Relaxed point defects in BrMgIAsBi (R3m)

Each is one defect in a periodic cell, named by the atoms that it adds and removes. Nearby atoms may have rearranged, and its site needn't be the most stable one. Unless it was free, the lattice is the bulk crystal's, which may come from another functional.

One interstitial As atom (As15Bi14Br14I14Mg14, charge -1), loosely relaxed in r2SCAN+rVV10:
71
Lattice="-7.9798 -6.9107 0 1.995 -10.3661 0 -3.9899 -2.3036 22.8796" pbc="T T T"
Br -5.968 -17.096 0.244
Br -3.99 -13.659 0.205
Br -5.965 -10.204 0.216
Br -3.967 -6.768 0.24
Br -2.007 -3.323 0.217
Br 0.005 -6.739 0.279
Br -2.049 -10.153 0.354
Mg -0.004 -2.151 1.627
Mg -5.971 -12.505 1.675
Mg -1.996 -12.513 1.656
Mg -4.002 -9.046 1.737
Mg -0.002 -9.049 1.713
Mg -5.982 -5.605 1.657
Mg -1.993 -5.599 1.689
I -5.972 -14.82 3.407
I -3.996 -11.386 3.425
I 0.006 -11.381 3.387
I -6.002 -7.909 3.401
I -4.006 -4.45 3.383
I 0.005 -4.432 3.389
I -1.994 -7.888 3.459
As -3.986 -13.798 6.639
As -5.986 -10.34 6.642
As -1.994 -10.342 6.645
As -7.979 -6.884 6.643
As -3.997 -6.885 6.638
As 0.007 -6.883 6.646
As -1.989 -3.429 6.634
Bi -5.994 -12.641 8.165
Bi -2.007 -12.649 8.16
Bi -7.998 -9.186 8.164
Bi -4.01 -9.185 8.162
Bi -0.017 -9.186 8.165
Bi -6.004 -5.729 8.166
Bi -2.017 -5.73 8.156
Br -5.986 -15.071 11.396
Br -7.996 -11.602 11.362
Br -3.989 -11.612 11.377
Br -5.999 -8.122 11.4
Br -2.023 -8.131 11.381
Br -4.02 -4.695 11.411
Br -2.014 -1.24 11.396
Mg -7.996 -13.905 12.842
Mg -5.996 -10.457 12.834
Mg -3.994 -13.918 12.891
Mg -2.014 -10.467 12.857
Mg -7.996 -7.001 12.891
Mg -4.008 -6.995 12.897
Mg -2.016 -3.542 12.871
I -8.016 -16.202 14.53
I -5.99 -12.752 14.53
I -7.983 -9.332 14.536
I -3.999 -9.314 14.54
I -2 -5.842 14.548
I -2.008 -12.763 14.588
I -6.017 -5.856 14.615
As -8.344 -7.348 17.612
As -3.912 -7.122 17.625
As -7.778 -13.892 17.689
As -5.804 -10.525 17.75
As -1.798 -10.628 17.997
As -9.867 -10.699 18.149
As -4.004 -14.052 18.166
Bi -6.073 -8.126 19.027
Bi -6.104 -15.483 19.193
Bi -9.802 -14.992 19.176
Bi -3.938 -5.036 19.438
Bi -7.505 -11.835 19.475
Bi -9.902 -8.4 19.597
Bi -3.923 -10.638 19.751
As -4.491 -13.172 20.372

One interstitial As atom (As15Bi14Br14I14Mg14, charge -3), relaxed in r2SCAN+rVV10:
71
Lattice="-7.9798 -6.9107 0 1.995 -10.3661 0 -3.9899 -2.3036 22.8796" pbc="T T T"
Br -7.945 -6.929 0.15
Br -3.957 -13.83 0.161
Br -5.949 -10.383 0.178
Br -1.968 -10.386 0.178
Br -3.956 -6.927 0.158
Br 0.05 -6.935 0.16
Br -1.967 -3.459 0.157
Mg -5.946 -12.692 1.645
Mg -1.957 -12.68 1.641
Mg -3.954 -9.23 1.648
Mg 0.033 -9.228 1.632
Mg -5.957 -5.768 1.623
Mg -1.968 -5.786 1.613
Mg 0.027 -2.317 1.637
I -5.959 -14.994 3.327
I -3.94 -11.539 3.334
I 0.036 -11.521 3.335
I -5.963 -8.061 3.316
I -1.96 -8.082 3.332
I -3.964 -4.62 3.307
I 0.006 -4.641 3.299
As -6.019 -10.409 6.215
As -4.036 -13.917 6.538
As -3.981 -6.948 6.521
As -2.055 -3.44 6.485
As -1.928 -10.328 6.779
As -0.009 -7.046 6.779
As -8.09 -6.855 6.811
Bi -5.978 -12.544 7.981
Bi -7.932 -9.368 7.951
Bi -4.188 -9.288 7.968
Bi -2.074 -12.749 8.092
Bi -5.941 -5.803 8.142
Bi -2.068 -5.712 8.078
Bi -0.055 -9.216 8.593
Br -2.844 -7.801 10.743
Br -1.892 -1.98 10.731
Br -5.315 -14.43 10.758
Br -7.817 -11.724 11.447
Br -3.92 -11.258 11.445
Br -6.294 -8.094 11.447
Br -3.982 -4.615 11.393
As -7.995 -16.101 11.928
Mg -3.897 -13.675 12.674
Mg -4.176 -6.91 12.668
Mg -1.921 -3.588 12.663
Mg -6.001 -10.356 12.844
Mg -7.876 -13.906 13.024
Mg -1.985 -10.209 12.991
Mg -8.141 -6.933 13.024
I -1.91 -12.647 14.46
I -2.046 -5.839 14.471
I -6.043 -5.675 14.478
I -5.888 -12.666 14.588
I -8.05 -9.3 14.592
I -4.057 -9.115 14.592
I -7.999 -16.145 15.703
As -7.953 -13.71 17.943
As -3.951 -13.747 18.045
As -2.044 -10.364 18.01
As -7.943 -6.912 17.982
As -4.019 -6.845 17.993
As -9.97 -10.346 18.085
As -5.985 -10.338 18.085
Bi -9.933 -14.91 19.449
Bi -5.972 -14.942 19.472
Bi -9.957 -7.991 19.535
Bi -7.945 -11.476 19.638
Bi -5.914 -8.04 19.611
Bi -3.977 -4.59 19.586
Bi -4.022 -11.497 19.665

One interstitial Mg atom (As14Bi14Br14I14Mg15, charge +2), relaxed in r2SCAN+rVV10:
71
Lattice="-7.9798 -6.9107 0 1.995 -10.3661 0 -3.9899 -2.3036 22.8796" pbc="T T T"
Mg -3.945 -9.185 1.44
Mg 0.06 -9.191 1.443
Mg -5.94 -5.748 1.447
Mg -1.949 -5.746 1.445
Mg 0.06 -2.282 1.44
Mg -5.943 -12.642 1.451
Mg -1.945 -12.648 1.471
I -5.941 -14.951 3.115
I -3.948 -11.491 3.113
I 0.051 -11.494 3.111
I -5.941 -8.042 3.111
I -1.947 -8.042 3.107
I -3.947 -4.59 3.111
I 0.045 -4.585 3.111
As -3.984 -13.835 6.407
As -5.981 -10.383 6.414
As -1.989 -10.384 6.415
As -7.972 -6.929 6.409
As -3.985 -6.928 6.413
As 0.002 -6.926 6.406
As -1.988 -3.471 6.415
Bi -6.003 -12.687 7.932
Bi -2.011 -12.685 7.938
Bi -7.995 -9.226 7.94
Bi -4.005 -9.229 7.938
Bi -0.011 -9.226 7.933
Bi -6.001 -5.767 7.934
Bi -2.01 -5.774 7.937
Br -4.103 -11.564 11.472
Br -8.004 -11.521 11.516
Br -0.065 -11.528 11.522
Br -1.978 -8.13 11.468
Br -6.017 -8.002 11.471
Br -4.026 -4.644 11.52
Br -6.029 -14.992 11.555
Mg -8.045 -13.819 12.91
Mg -4.006 -13.834 12.911
Mg -2.121 -10.447 12.861
Mg -6.044 -10.276 12.854
Mg -8.035 -6.952 12.918
Mg -3.934 -6.967 12.855
Mg -2.038 -3.471 12.967
I -4.035 -9.227 14.621
I -8.025 -16.136 14.742
I -6.04 -12.689 14.736
I -2.063 -12.672 14.679
I -8.007 -9.218 14.677
I -6.03 -5.769 14.733
I -2.043 -5.789 14.672
Mg -6.008 -14.969 16.621
As -9.993 -10.35 17.959
As -2.048 -10.376 18.02
As -5.996 -10.317 17.982
As -3.941 -6.911 18.003
As -8.006 -6.792 18.24
As -7.891 -13.865 18.265
As -4.101 -13.89 18.262
Bi -9.985 -15.027 19.608
Bi -4.039 -11.465 19.588
Bi -7.97 -11.414 19.556
Bi -10.037 -8.096 19.568
Bi -5.905 -8.044 19.562
Bi -3.909 -4.643 19.571
Bi -5.977 -14.986 19.983
Br -7.949 -16.116 22.838
Br -9.915 -12.647 22.811
Br -5.935 -12.638 22.827
Br -11.921 -9.196 22.81
Br -7.928 -9.186 22.811
Br -3.94 -9.194 22.808
Br -5.918 -5.747 22.83

One interstitial Mg atom (As14Bi14Br14I14Mg15, charge +1, atomic moments summing to 0.5 μB), relaxed in r2SCAN+rVV10:
71
Lattice="-7.9798 -6.9107 0 1.995 -10.3661 0 -3.9899 -2.3036 22.8796" pbc="T T T"
Br -3.976 -13.815 0.041
Br -5.917 -10.351 0.028
Br -1.942 -10.333 0.037
Br -7.947 -6.903 0.015
Br -3.938 -6.882 0.011
Br -1.928 -3.453 0.025
Br 0.055 -6.89 0.079
Mg -1.947 -12.651 1.513
Mg -5.948 -12.645 1.531
Mg -3.942 -9.186 1.494
Mg 0.055 -9.188 1.521
Mg -5.945 -5.751 1.493
Mg -1.947 -5.751 1.51
Mg 0.058 -2.293 1.491
I -5.934 -14.965 3.219
I -3.942 -11.494 3.202
I 0.047 -11.504 3.195
I -5.941 -8.043 3.186
I -1.958 -8.042 3.21
I -3.951 -4.591 3.189
I 0.042 -4.581 3.214
As -3.98 -13.83 6.458
As -5.979 -10.378 6.463
As -1.986 -10.383 6.462
As -7.971 -6.926 6.456
As -3.983 -6.921 6.459
As 0.006 -6.923 6.456
As -1.99 -3.466 6.466
Bi -6 -12.682 7.986
Bi -2.01 -12.68 7.995
Bi -7.993 -9.22 7.992
Bi -4.001 -9.223 7.987
Bi -0.009 -9.225 7.984
Bi -5.999 -5.765 7.986
Bi -2.006 -5.771 7.99
Br -8.003 -11.509 11.438
Br -4.079 -11.538 11.405
Br -0.061 -11.521 11.444
Br -1.991 -8.109 11.399
Br -6.015 -8.015 11.415
Br -4.03 -4.636 11.442
Br -6.024 -14.988 11.453
Mg -8.033 -13.818 12.84
Mg -4.016 -13.82 12.842
Mg -2.095 -10.419 12.833
Mg -6.036 -10.296 12.829
Mg -3.949 -6.95 12.818
Mg -8.036 -6.936 12.853
Mg -2.036 -3.458 12.896
I -8.035 -16.132 14.629
I -6.035 -12.671 14.613
I -2.062 -12.678 14.6
I -8.014 -9.203 14.607
I -4.031 -9.209 14.56
I -6.026 -5.768 14.631
I -2.024 -5.768 14.588
Mg -5.961 -14.981 16.701
As -5.99 -10.355 17.803
As -3.917 -6.896 17.808
As -2.07 -10.429 17.945
As -10.011 -10.336 17.884
As -7.827 -13.909 18.259
As -4.121 -13.901 18.322
As -8.061 -6.784 18.278
Bi -7.951 -11.391 19.425
Bi -5.791 -8.119 19.397
Bi -10.099 -15.053 19.486
Bi -10.106 -8.126 19.534
Bi -3.862 -4.721 19.48
Bi -4.095 -11.324 19.555
Bi -5.989 -15.001 20.016

One interstitial Bi atom (As14Bi15Br14I14Mg14, charge +1), loosely relaxed in r2SCAN+rVV10:
71
Lattice="-7.9798 -6.9107 0 1.995 -10.3661 0 -3.9899 -2.3036 22.8796" pbc="T T T"
Br -7.936 -6.988 0.139
Br -3.937 -13.886 0.16
Br -5.928 -10.425 0.155
Br -1.936 -10.439 0.168
Br -3.916 -6.953 0.188
Br -1.912 -3.556 0.166
Br 0.059 -7.035 0.257
Mg -1.919 -12.745 1.635
Mg -3.924 -9.274 1.644
Mg -5.93 -5.826 1.641
Mg 0.067 -2.379 1.627
Mg -5.914 -12.727 1.667
Mg 0.06 -9.322 1.686
Mg -1.942 -5.821 1.69
I -5.918 -15.047 3.331
I -3.912 -11.579 3.32
I 0.07 -11.606 3.333
I -5.925 -8.131 3.312
I -1.937 -8.139 3.347
I -3.939 -4.663 3.336
I 0.07 -4.666 3.335
As -7.896 -13.867 6.5
As -3.909 -13.868 6.505
As -5.902 -10.415 6.496
As -1.908 -10.422 6.5
As -7.897 -6.958 6.499
As -3.908 -6.96 6.497
As -1.913 -3.502 6.509
Bi -5.922 -12.711 8.023
Bi -1.934 -12.715 8.029
Bi -7.912 -9.257 8.022
Bi -3.923 -9.263 8.015
Bi 0.064 -9.256 8.019
Bi -5.919 -5.807 8.021
Bi -1.932 -5.808 8.022
Br -5.803 -14.993 11.297
Br -3.866 -11.559 11.339
Br -7.83 -11.529 11.307
Br -9.838 -8.09 11.282
Br -5.78 -8.123 11.311
Br -1.865 -8.092 11.328
Br -3.843 -4.64 11.338
Mg -7.817 -13.822 12.694
Mg -1.875 -10.424 12.729
Mg -7.756 -6.96 12.661
Mg -1.86 -3.445 12.73
Mg -3.828 -13.86 12.792
Mg -5.841 -10.411 12.787
Mg -3.831 -6.94 12.788
I -7.78 -16.181 14.338
I -7.847 -9.205 14.438
I -5.85 -12.717 14.492
I -1.847 -12.686 14.51
I -3.823 -9.254 14.523
I -5.838 -5.796 14.497
I -1.815 -5.739 14.457
Bi -9.041 -14.986 17.339
As -6.373 -10.406 17.591
As -3.821 -6.779 17.716
As -4.255 -13.876 18.003
As -10.138 -10.061 18.048
As -6.736 -16.846 18.078
As -2.363 -10.324 18.48
Bi -6.181 -7.876 18.733
Bi -4.074 -4.536 19.405
Bi -4.715 -11.536 19.468
As -8.367 -13.792 19.675
Bi -8.087 -10.998 19.682
Bi -5.85 -15.034 19.938
Bi -10.199 -7.952 19.857
Bi -3.202 -8.138 20.052

Br in place of one As atom (As13Bi14Br15I14Mg14, charge +2), loosely relaxed in r2SCAN+rVV10:
70
Lattice="-7.9798 -6.9107 0 1.995 -10.3661 0 -3.9899 -2.3036 22.8796" pbc="T T T"
Br -3.97 -13.819 0.074
Br -5.961 -10.356 0.072
Br -1.968 -10.361 0.079
Br -7.957 -6.899 0.087
Br -3.974 -6.906 0.076
Br 0.022 -6.91 0.076
Br -1.975 -3.443 0.072
Mg -5.965 -12.666 1.513
Mg -1.972 -12.664 1.52
Mg -3.972 -9.209 1.521
Mg 0.018 -9.206 1.533
Mg -1.98 -5.751 1.514
Mg -5.966 -5.749 1.531
Mg 0.022 -2.295 1.52
I 0.013 -4.601 3.241
I -5.972 -14.958 3.271
I -3.976 -11.516 3.251
I 0.023 -11.509 3.267
I -5.97 -8.057 3.266
I -1.991 -8.051 3.255
I -3.97 -4.595 3.257
As -5.977 -10.407 6.528
As -2.017 -10.354 6.566
As -0.018 -6.899 6.551
As -1.96 -3.425 6.593
As -3.904 -13.844 6.694
As -4.025 -6.858 6.669
Br -7.954 -6.818 6.673
Bi -4.045 -9.222 8.148
Bi -0.174 -9.116 8.14
Bi -6.016 -12.703 8.154
Bi -1.93 -12.606 8.2
Bi -7.928 -9.476 8.192
Bi -1.974 -5.729 8.177
Bi -5.854 -5.663 8.322
Br -6.028 -14.983 11.425
Br -8 -11.517 11.431
Br -4.021 -11.537 11.425
Br -6.004 -8.087 11.437
Br -2.008 -8.088 11.391
Br -4.043 -4.636 11.365
Br -1.997 -1.166 11.424
Mg -8.008 -13.839 12.934
Mg -4.035 -13.826 12.924
Mg -2.019 -10.389 12.92
Mg -8.003 -6.925 12.943
Mg -4.023 -6.933 12.918
Mg -1.994 -3.451 12.93
Mg -6.002 -10.383 12.951
I -8.015 -16.136 14.609
I -6.02 -12.685 14.62
I -2.019 -12.696 14.587
I -7.996 -9.222 14.63
I -4.005 -9.222 14.606
I -6.009 -5.765 14.598
I -2.034 -5.765 14.586
As -7.983 -13.814 17.943
As -7.981 -6.904 17.948
As -3.989 -6.903 17.944
As -3.989 -13.812 17.951
As -9.978 -10.358 17.951
As -5.984 -10.363 17.958
As -1.996 -10.365 17.952
Bi -9.955 -14.969 19.467
Bi -5.967 -14.967 19.467
Bi -7.966 -11.518 19.472
Bi -3.968 -11.517 19.481
Bi -9.953 -8.058 19.476
Bi -5.964 -8.055 19.47
Bi -3.971 -4.606 19.474

Br in place of one As atom (As13Bi14Br15I14Mg14, charge +1, atomic moments summing to 0.6 μB), loosely relaxed in r2SCAN+rVV10:
70
Lattice="-7.9798 -6.9107 0 1.995 -10.3661 0 -3.9899 -2.3036 22.8796" pbc="T T T"
Br 0.029 -6.902 0.048
Br -3.957 -13.809 0.053
Br -1.961 -10.355 0.06
Br -5.946 -10.347 0.05
Br -7.944 -6.892 0.064
Br -3.959 -6.899 0.052
Br -1.962 -3.433 0.051
Mg -5.953 -12.653 1.487
Mg -1.96 -12.655 1.497
Mg -3.961 -9.202 1.498
Mg 0.032 -9.194 1.503
Mg -5.952 -5.739 1.501
Mg -1.968 -5.746 1.487
Mg 0.034 -2.285 1.494
I -5.954 -14.929 3.208
I -3.959 -11.507 3.228
I 0.033 -11.495 3.228
I -5.961 -8.04 3.229
I -1.972 -8.045 3.223
I -3.958 -4.589 3.222
I 0.025 -4.589 3.21
Br -8.001 -6.626 6.418
As -3.885 -13.804 6.636
As -5.965 -10.368 6.554
As -2.031 -10.339 6.585
As -3.999 -6.876 6.6
As -0.038 -6.825 6.581
As -1.937 -3.362 6.577
Bi -5.982 -12.651 8.124
Bi -0.089 -9.136 8.053
Bi -5.929 -5.724 8.121
Bi -1.999 -5.629 8.149
Bi -1.925 -12.611 8.177
Bi -4.033 -9.179 8.155
Bi -7.926 -9.611 8.332
Br -6.032 -15.006 11.446
Br -4.037 -11.556 11.443
Br -2.006 -8.109 11.405
Br -4.06 -4.659 11.387
Br -2.007 -1.191 11.44
Br -8.017 -11.586 11.525
Br -6.021 -8.113 11.454
Mg -4.05 -13.848 12.933
Mg -2.03 -10.408 12.925
Mg -8.016 -6.952 12.947
Mg -4.034 -6.959 12.922
Mg -8.007 -13.865 12.98
Mg -6.021 -10.41 12.976
Mg -2.019 -3.493 12.951
I -8.027 -16.169 14.629
I -2.035 -12.714 14.6
I -8.022 -9.244 14.65
I -4.018 -9.246 14.619
I -6.021 -5.79 14.612
I -2.063 -5.806 14.619
I -6.014 -12.709 14.667
As -7.984 -13.815 17.994
As -3.988 -13.816 18.004
As -9.979 -10.362 18
As -5.983 -10.36 18.002
As -2 -10.365 17.996
As -7.981 -6.904 17.995
As -3.995 -6.903 18
Bi -9.959 -14.973 19.516
Bi -5.971 -14.97 19.517
Bi -7.962 -11.516 19.518
Bi -3.972 -11.515 19.525
Bi -9.958 -8.058 19.516
Bi -5.97 -8.059 19.521
Bi -3.972 -4.606 19.526

Br in place of one Mg atom (As14Bi14Br15I14Mg13, charge -1), relaxed in r2SCAN+rVV10:
70
Lattice="-7.9798 -6.9107 0 1.995 -10.3661 0 -3.9899 -2.3036 22.8796" pbc="T T T"
Br -5.962 -16.808 0.058
Br -5.677 -10.508 0.093
Br -1.947 -10.287 0.081
Br -3.993 -6.896 0.083
Br -0.019 -6.81 0.122
Br -2.293 -3.594 0.091
Br -3.96 -13.749 0.151
Mg -1.897 -12.621 1.648
Mg -4.063 -9.161 1.638
Mg 0.069 -9.203 1.639
Mg -6.011 -5.754 1.646
Mg -5.997 -12.52 1.7
Mg -1.947 -5.603 1.677
I 0.052 -11.459 3.261
I -6.007 -8.015 3.267
I -1.988 -7.997 3.256
I -0.001 -4.508 3.327
I -5.975 -14.855 3.36
I -3.92 -11.458 3.368
I -4.027 -4.568 3.365
As -3.99 -13.779 6.53
As -5.977 -10.33 6.494
As -1.985 -10.323 6.515
As -7.982 -6.868 6.491
As -3.99 -6.881 6.501
As -0.008 -6.872 6.512
As -1.999 -3.419 6.491
Bi -6.013 -12.621 8.037
Bi -2 -12.625 8.04
Bi -7.998 -9.174 8.01
Bi -4.008 -9.175 8.039
Bi -0.008 -9.174 8.045
Bi -6.003 -5.73 8.03
Bi -2.023 -5.712 8.033
Br -6.004 -15.014 11.493
Br -8.03 -11.56 11.467
Br -4.004 -11.568 11.472
Br -0.04 -11.544 11.488
Br -6.009 -8.069 11.466
Br -2.018 -8.084 11.486
Br -4.024 -4.636 11.504
Mg -8.007 -13.865 12.915
Mg -4.023 -13.85 12.937
Mg -6.014 -10.399 12.863
Mg -2.019 -10.388 12.917
Mg -8.019 -6.938 12.916
Mg -4.025 -6.948 12.922
Mg -2.021 -3.486 12.919
I -6.041 -12.684 14.623
I -4.031 -9.268 14.614
I -7.987 -9.236 14.605
I -8.016 -16.154 14.674
I -2.021 -12.694 14.668
I -6.015 -5.79 14.679
I -2.029 -5.795 14.666
As -4.345 -13.668 17.897
As -9.553 -10.237 17.904
As -3.873 -7.45 18.04
As -7.914 -7.007 18.312
Bi -3.948 -4.685 18.27
As -7.976 -13.935 18.405
As -6.022 -10.471 18.43
As -2.02 -10.415 18.353
Bi -5.835 -15.032 19.815
Bi -3.935 -11.743 19.839
Bi -9.931 -8.222 19.779
Bi -8.079 -11.595 19.891
Bi -5.879 -8.099 19.872
Bi -9.96 -15.04 19.969
Br -4.005 -4.527 20.864

Br in place of one Mg atom (As14Bi14Br15I14Mg13, charge -3), relaxed in r2SCAN+rVV10:
70
Lattice="-7.9798 -6.9107 0 1.995 -10.3661 0 -3.9899 -2.3036 22.8796" pbc="T T T"
Br -5.964 -17.232 0.188
Br -3.967 -13.763 0.185
Br -5.958 -10.302 0.208
Br -2.001 -10.322 0.23
Br 0.032 -6.869 0.204
Br -3.951 -6.837 0.213
Br -1.968 -3.393 0.197
Mg -5.959 -12.623 1.644
Mg 0.018 -9.17 1.638
Mg -5.957 -5.705 1.633
Mg -1.968 -5.709 1.641
Mg 0.022 -2.251 1.646
Mg -1.974 -12.619 1.655
Mg -3.969 -9.159 1.667
I -5.963 -14.938 3.342
I -3.972 -11.48 3.371
I 0.027 -11.468 3.362
I -5.967 -8.007 3.358
I -1.967 -8.015 3.364
I -3.966 -4.559 3.359
I 0.019 -4.565 3.351
As -5.949 -10.391 6.418
As -3.999 -13.929 6.469
As -3.94 -6.971 6.533
As -1.956 -3.509 6.507
As -1.931 -10.413 6.55
As -7.952 -6.958 6.561
As 0.037 -6.998 6.578
Bi -2.023 -12.767 8.01
Bi -5.94 -12.663 8.004
Bi -7.933 -9.297 8.032
Bi -4.002 -9.292 8.033
Bi 0.031 -9.289 8.134
Bi -5.952 -5.819 8.069
Bi -1.979 -5.791 8.062
Br -5.7 -14.665 10.819
Br -2.185 -1.73 10.84
Br -2.088 -8.105 10.965
Br -7.882 -11.631 11.137
Br -3.922 -11.59 11.19
Br -5.86 -8.304 11.156
Br -3.979 -4.819 11.206
Mg -7.828 -14.04 12.398
Mg -1.816 -10.551 12.425
Mg -3.934 -14.05 12.691
Mg -5.935 -10.413 12.744
Mg -4.092 -7.088 12.675
Mg -1.846 -3.571 12.679
Br -7.596 -16.448 13.035
I -1.856 -6.024 14.203
I -5.956 -12.88 14.311
I -1.88 -12.749 14.323
I -3.769 -9.403 14.339
I -7.916 -9.367 14.408
I -5.902 -5.88 14.435
I -8.115 -16.039 16.304
As -4.052 -13.636 18.144
As -9.977 -10.209 18.136
As -4.01 -6.808 18.108
As -8.007 -13.654 18.193
As -6.011 -10.248 18.243
As -8.008 -6.837 18.205
As -2.101 -10.261 18.303
Bi -4.006 -4.473 19.588
Bi -5.977 -14.854 19.678
Bi -10.005 -14.789 19.718
Bi -10.001 -7.974 19.746
Bi -8.015 -11.31 19.789
Bi -5.899 -7.958 19.769
Bi -4.133 -11.468 19.869

Br in place of one Mg atom (As14Bi14Br15I14Mg13, charge -2, atomic moments summing to 0.5 μB), loosely relaxed in r2SCAN+rVV10:
70
Lattice="-7.9798 -6.9107 0 1.995 -10.3661 0 -3.9899 -2.3036 22.8796" pbc="T T T"
Br -5.946 -16.893 0.095
Br -5.709 -10.481 0.135
Br -1.946 -10.306 0.147
Br -2.245 -3.565 0.138
Br -3.964 -13.765 0.225
Br -3.978 -6.9 0.168
Br -0.014 -6.832 0.184
Mg 0.087 -9.231 1.644
Mg -1.887 -12.631 1.67
Mg -6.004 -12.523 1.694
Mg -4.068 -9.178 1.666
Mg -6.018 -5.78 1.665
Mg -1.949 -5.611 1.683
I 0.04 -11.465 3.335
I -1.974 -8.009 3.295
I -5.973 -14.868 3.392
I -3.927 -11.477 3.413
I -5.985 -8.023 3.358
I -4.02 -4.579 3.412
I 0.007 -4.541 3.386
As -5.982 -10.337 6.533
As -1.988 -10.33 6.547
As -7.987 -6.875 6.532
As -3.992 -6.888 6.538
As -0.011 -6.882 6.543
As -2.004 -3.428 6.526
As -3.994 -13.788 6.558
Bi -6.017 -12.632 8.072
Bi -2.007 -12.633 8.073
Bi -8.005 -9.181 8.051
Bi -4.01 -9.183 8.076
Bi -0.015 -9.179 8.084
Bi -6.006 -5.733 8.07
Bi -2.022 -5.722 8.073
Br -6.002 -15.001 11.486
Br -4 -11.561 11.462
Br -8.038 -11.542 11.456
Br -0.044 -11.533 11.48
Br -6.005 -8.052 11.452
Br -2.015 -8.07 11.479
Br -4.022 -4.621 11.505
Mg -8.005 -13.848 12.915
Mg -4.023 -13.834 12.946
Mg -6.015 -10.387 12.856
Mg -2.017 -10.376 12.919
Mg -8.019 -6.925 12.912
Mg -4.025 -6.937 12.927
Mg -2.022 -3.471 12.931
I -8.012 -16.137 14.648
I -6.04 -12.668 14.598
I -4.031 -9.261 14.588
I -7.983 -9.219 14.58
I -2.027 -5.785 14.644
I -2.024 -12.678 14.657
I -6.02 -5.775 14.657
As -4.441 -13.599 17.911
As -9.464 -10.228 17.852
As -3.93 -7.523 17.941
Bi -3.956 -4.676 18.059
As -7.925 -6.941 18.217
As -1.963 -10.467 18.307
As -8.022 -13.942 18.359
As -5.968 -10.432 18.405
Bi -9.865 -8.23 19.697
Bi -5.889 -15.025 19.763
Bi -3.916 -11.692 19.812
Bi -8.065 -11.587 19.81
Bi -5.894 -8.025 19.78
Bi -10.038 -15.062 19.856
Br -3.984 -4.589 20.681

Br in place of one Bi atom (As14Bi13Br15I14Mg14, charge -2), relaxed in r2SCAN+rVV10:
70
Lattice="-7.9798 -6.9107 0 1.995 -10.3661 0 -3.9899 -2.3036 22.8796" pbc="T T T"
Br -1.936 -10.437 0.222
Br -3.944 -6.97 0.232
Br 0.055 -6.974 0.215
Br -3.919 -13.89 0.251
Br -5.888 -10.448 0.257
Br -7.918 -6.932 0.254
Br -2.003 -3.539 0.3
Mg 0.053 -2.364 1.632
Mg -5.925 -12.742 1.652
Mg -1.958 -12.735 1.704
Mg -3.928 -9.276 1.657
Mg 0.055 -9.268 1.653
Mg -5.918 -5.811 1.682
Mg -1.953 -5.833 1.666
I -5.942 -15.025 3.398
I -3.947 -11.574 3.408
I 0.056 -11.573 3.39
I -5.933 -8.128 3.376
I -1.945 -8.127 3.384
I -3.937 -4.676 3.432
I 0.053 -4.666 3.369
As -3.981 -13.868 6.58
As -6.003 -10.374 6.599
As -2 -10.403 6.55
As -7.95 -6.958 6.625
As -3.983 -6.931 6.629
As -0.021 -6.922 6.559
As -1.966 -3.481 6.651
Bi -6.006 -12.706 8.086
Bi -2.033 -12.677 8.109
Bi -3.987 -9.265 8.113
Bi -0.037 -9.23 8.077
Bi -6 -5.771 8.146
Bi -7.976 -9.239 8.176
Bi -1.991 -5.804 8.151
Br -6.028 -15.008 11.401
Br -8.033 -11.561 11.412
Br -4.051 -11.551 11.412
Br -0.046 -11.545 11.382
Br -6.021 -8.097 11.394
Br -2.04 -8.095 11.402
Br -4.041 -4.635 11.399
Mg -8.031 -13.864 12.89
Mg -4.047 -13.853 12.893
Mg -6.03 -10.403 12.889
Mg -2.048 -10.386 12.871
Mg -8.029 -6.947 12.862
Mg -4.037 -6.947 12.875
Mg -2.046 -3.491 12.87
I -2.036 -12.683 14.525
I -8.031 -9.245 14.529
I -8.026 -16.168 14.552
I -6.049 -12.709 14.561
I -4.045 -9.234 14.57
I -6.029 -5.801 14.562
I -2.059 -5.797 14.567
As -3.899 -13.78 17.603
As -6.006 -10.359 17.743
As -9.973 -10.276 17.705
As -8.072 -13.823 17.784
As -2.092 -10.217 17.754
As -7.979 -6.96 17.768
As -3.917 -4.817 18.137
Bi -5.824 -8.007 19.149
Bi -5.912 -14.966 19.153
Bi -3.972 -11.541 19.215
Bi -7.999 -11.478 19.252
Bi -10.09 -7.935 19.265
Bi -9.965 -14.932 19.392
Br -4.082 -4.809 20.556
